Relaxed structures: P63/mmc K3Sb(0001) on Fm-3m Tl2PtCl6(111)

4 cells of K3Sb(0001) on 3 of Tl2PtCl6(111), with [2-1-10] along [1-21]; the film is strained by −1.5% and −1.5% in the plane and +0.7% along its normal. The learned potential PET-MAD placed the film on the substrate, for up to three pairs of terminations. DFT then relaxed up to 6 Å on each side of the interface, with the rest of the substrate held and the rest of the film rigid, and the same atoms of each slab alone.

The interface (72 Cl, 60 K, 12 Pt, 20 Sb and 24 Tl atoms), relaxed in r2SCAN+rVV10:
188
Lattice="0 11.8771 0 -10.2858 -5.9385 0 0 0 60.48" pbc="T T F"
Cl -6.854 -1.913 6.617
Cl -8.508 0.952 6.613
Cl -5.2 0.954 6.613
Cl -1.651 0.952 6.613
Cl -10.283 4.026 6.617
Cl -3.426 4.026 6.617
Cl -8.629 6.892 6.613
Cl -5.079 6.891 6.613
Cl -1.772 6.892 6.613
Tl -10.271 -1.982 6.714
Tl -6.842 3.957 6.714
Tl -3.414 9.895 6.714
Pt -6.856 -0.002 7.948
Pt -10.284 5.936 7.948
Pt -3.427 5.936 7.948
Cl -8.503 -0.951 9.308
Cl -5.216 -0.952 9.317
Cl -1.646 -0.951 9.308
Cl -6.864 1.898 9.312
Cl -0.006 1.898 9.312
Cl -8.645 4.986 9.317
Cl -5.074 4.987 9.308
Cl -1.787 4.986 9.317
Cl -3.435 7.836 9.312
Tl -6.858 -3.96 9.368
Tl -3.429 1.979 9.368
Tl 0 7.917 9.368
Cl -8.503 -3.009 12.247
Cl -5.212 -3.009 12.247
Tl -6.857 0 12.191
Tl 0 0 12.191
Cl -3.429 0.079 12.247
Cl -8.64 2.93 12.247
Cl -5.074 2.93 12.247
Cl -1.783 2.93 12.247
Tl -3.429 5.939 12.191
Cl -6.857 6.018 12.247
Cl 0 6.018 12.247
Cl -1.646 8.868 12.247
Pt -6.857 -3.959 13.591
Pt -3.429 1.979 13.591
Pt 0 7.918 13.591
Cl -8.503 -4.909 14.934
Cl -6.857 -2.059 14.934
Cl -8.64 1.029 14.934
Cl -5.074 1.029 14.934
Cl -1.783 1.029 14.934
Cl -3.429 3.88 14.934
Cl -5.212 6.968 14.934
Cl -1.646 6.968 14.934
Cl 0 9.818 14.934
Tl -3.429 -1.979 14.991
Tl -6.857 3.959 14.991
Tl 0 3.959 14.991
Tl -6.857 -3.959 17.79
Cl -8.64 -1.029 17.846
Cl -5.074 -1.029 17.846
Cl -1.783 -1.029 17.846
Tl -3.429 1.979 17.79
Cl -6.857 2.059 17.846
Cl 0 2.059 17.846
Cl -8.503 4.909 17.846
Cl -5.212 4.909 17.846
Cl -1.646 4.909 17.846
Tl 0 7.918 17.79
Cl -3.429 7.997 17.846
Pt -3.429 -1.979 19.19
Pt -6.857 3.959 19.19
Pt 0 3.959 19.19
Cl -8.64 -2.93 20.533
Cl -5.074 -2.93 20.533
Cl -3.429 -0.079 20.533
Cl -8.503 3.009 20.533
Cl -5.212 3.009 20.533
Cl -1.646 3.009 20.533
Cl -6.857 5.859 20.533
Cl 0 5.859 20.533
Cl -1.783 8.947 20.533
Tl -6.857 0 20.589
Tl 0 0 20.589
Tl -3.429 5.939 20.589
Cl -4.757 1.158 23.034
Tl -3.508 -1.859 23.242
Tl -6.775 3.835 23.262
Tl -10.243 -1.962 23.362
Cl -1.492 0.794 23.422
Cl -8.545 0.899 23.444
Cl -6.922 -1.86 23.522
Cl -10.094 3.923 23.604
Cl -3.472 4.171 23.613
Cl -8.541 6.824 23.608
Cl -5.074 6.987 23.643
Cl -1.796 6.944 23.663
Pt -6.921 0.053 24.822
Pt -10.21 5.843 24.926
Pt -3.487 6.006 25.052
Tl -3.544 1.719 25.388
Tl -6.864 -3.612 25.805
Tl -10.163 1.65 25.871
Cl -6.842 2.051 25.991
Cl -5.279 -0.856 26.213
Cl -0.099 1.867 26.166
Cl -1.609 10.745 26.207
Cl -1.864 4.982 26.399
Cl -8.617 4.983 26.471
Cl -5.192 5.085 26.456
Cl -3.483 7.908 26.467
Cl -8.936 -1.388 27.035
K -7.132 0.417 28.412
K -3.652 3.219 28.368
K -3.45 -1.598 28.529
K -8.615 -4.621 28.556
K -9.974 3.781 29.102
K -4.748 6.72 29.168
K -0.072 4.133 29.526
Sb -6.575 3.775 30.605
Sb -6.484 -2.238 30.729
Sb -1.493 0.943 30.655
Sb -1.522 7.008 30.697
K -4.865 0.846 31.509
K -8.553 0.956 32.129
K -3.093 4.117 32.198
K -8.273 6.752 32.179
K -3.01 9.671 32.259
K -6.584 -2.06 34.162
K -1.441 0.91 34.162
K -6.584 3.879 34.162
K -1.441 6.848 34.162
K -10.013 -2.06 35.959
Sb -8.298 0.91 35.959
K -4.87 0.91 35.959
K -10.013 3.879 35.959
Sb -3.155 3.879 35.959
Sb -8.298 6.848 35.959
K -4.87 6.848 35.959
Sb -3.155 9.818 35.959
K -6.584 -2.06 37.756
K -1.441 0.91 37.756
K -6.584 3.879 37.756
K -1.441 6.848 37.756
K -8.298 0.91 39.543
K -3.155 3.879 39.543
K -8.298 6.848 39.543
K -3.155 9.818 39.543
K -10.013 -2.06 41.34
Sb -6.584 -2.06 41.34
K -4.87 0.91 41.34
Sb -1.441 0.91 41.34
K -10.013 3.879 41.34
Sb -6.584 3.879 41.34
K -4.87 6.848 41.34
Sb -1.441 6.848 41.34
K -8.298 0.91 43.137
K -3.155 3.879 43.137
K -8.298 6.848 43.137
K -3.155 9.818 43.137
K -6.584 -2.06 44.924
K -1.441 0.91 44.924
K -6.584 3.879 44.924
K -1.441 6.848 44.924
K -10.013 -2.06 46.721
Sb -8.298 0.91 46.721
K -4.87 0.91 46.721
K -10.013 3.879 46.721
Sb -3.155 3.879 46.721
Sb -8.298 6.848 46.721
K -4.87 6.848 46.721
Sb -3.155 9.818 46.721
K -6.584 -2.06 48.518
K -1.441 0.91 48.518
K -6.584 3.879 48.518
K -1.441 6.848 48.518
K -8.308 0.905 50.305
K -3.165 3.874 50.305
K -8.308 6.843 50.305
K -3.165 9.812 50.305
K -10.01 -2.063 52.096
Sb -6.576 -2.055 52.141
K -4.867 0.906 52.096
Sb -1.433 0.914 52.141
K -10.01 3.876 52.096
Sb -6.576 3.883 52.141
K -4.867 6.845 52.096
Sb -1.433 6.852 52.141
K -8.297 0.91 53.896
K -3.154 3.879 53.896
K -8.297 6.849 53.896
K -3.154 9.818 53.896

The strained slab of P63/mmc K3Sb(0001) alone (60 K and 20 Sb atoms), relaxed in r2SCAN+rVV10:
80
Lattice="0 11.8771 0 -10.2858 -5.9385 0 0 0 38.4" pbc="T T F"
K -8.037 0.828 6.649
K -3.193 3.593 6.637
K -8.23 6.784 6.647
K -3.198 9.926 6.635
K -9.942 3.786 8.333
K -4.772 6.765 8.342
K -9.947 -2.127 8.368
Sb -6.503 -2.136 8.404
Sb -1.377 0.83 8.406
Sb -6.499 3.784 8.409
Sb -1.36 6.771 8.417
K -4.796 0.82 8.948
K -8.341 0.835 10.233
K -3.026 3.898 10.231
K -8.222 6.755 10.229
K -3.02 9.623 10.23
K -6.518 -2.149 12.031
K -1.375 0.82 12.031
K -6.518 3.79 12.031
K -1.375 6.759 12.031
K -9.947 -2.149 13.828
Sb -8.232 0.82 13.828
K -4.804 0.82 13.828
K -9.947 3.79 13.828
Sb -3.089 3.79 13.828
Sb -8.232 6.759 13.828
K -4.804 6.759 13.828
Sb -3.089 9.728 13.828
K -6.518 -2.149 15.625
K -1.375 0.82 15.625
K -6.518 3.79 15.625
K -1.375 6.759 15.625
K -8.232 0.82 17.412
K -3.089 3.79 17.412
K -8.232 6.759 17.412
K -3.089 9.728 17.412
K -9.947 -2.149 19.209
Sb -6.518 -2.149 19.209
K -4.804 0.82 19.209
Sb -1.375 0.82 19.209
K -9.947 3.79 19.209
Sb -6.518 3.79 19.209
K -4.804 6.759 19.209
Sb -1.375 6.759 19.209
K -8.232 0.82 21.006
K -3.089 3.79 21.006
K -8.232 6.759 21.006
K -3.089 9.728 21.006
K -6.518 -2.149 22.792
K -1.375 0.82 22.792
K -6.518 3.79 22.792
K -1.375 6.759 22.792
K -9.947 -2.149 24.589
Sb -8.232 0.82 24.589
K -4.804 0.82 24.589
K -9.947 3.79 24.589
Sb -3.089 3.79 24.589
Sb -8.232 6.759 24.589
K -4.804 6.759 24.589
Sb -3.089 9.728 24.589
K -6.518 -2.149 26.386
K -1.375 0.82 26.386
K -6.518 3.79 26.386
K -1.375 6.759 26.386
K -8.242 0.815 28.174
K -3.099 3.784 28.174
K -8.242 6.754 28.174
K -3.099 9.723 28.174
K -9.944 -2.152 29.965
Sb -6.51 -2.145 30.01
K -4.801 0.817 29.965
Sb -1.367 0.825 30.01
K -9.944 3.786 29.965
Sb -6.51 3.794 30.01
K -4.801 6.756 29.965
Sb -1.367 6.763 30.01
K -8.23 0.821 31.765
K -3.088 3.79 31.765
K -8.23 6.759 31.765
K -3.088 9.729 31.765
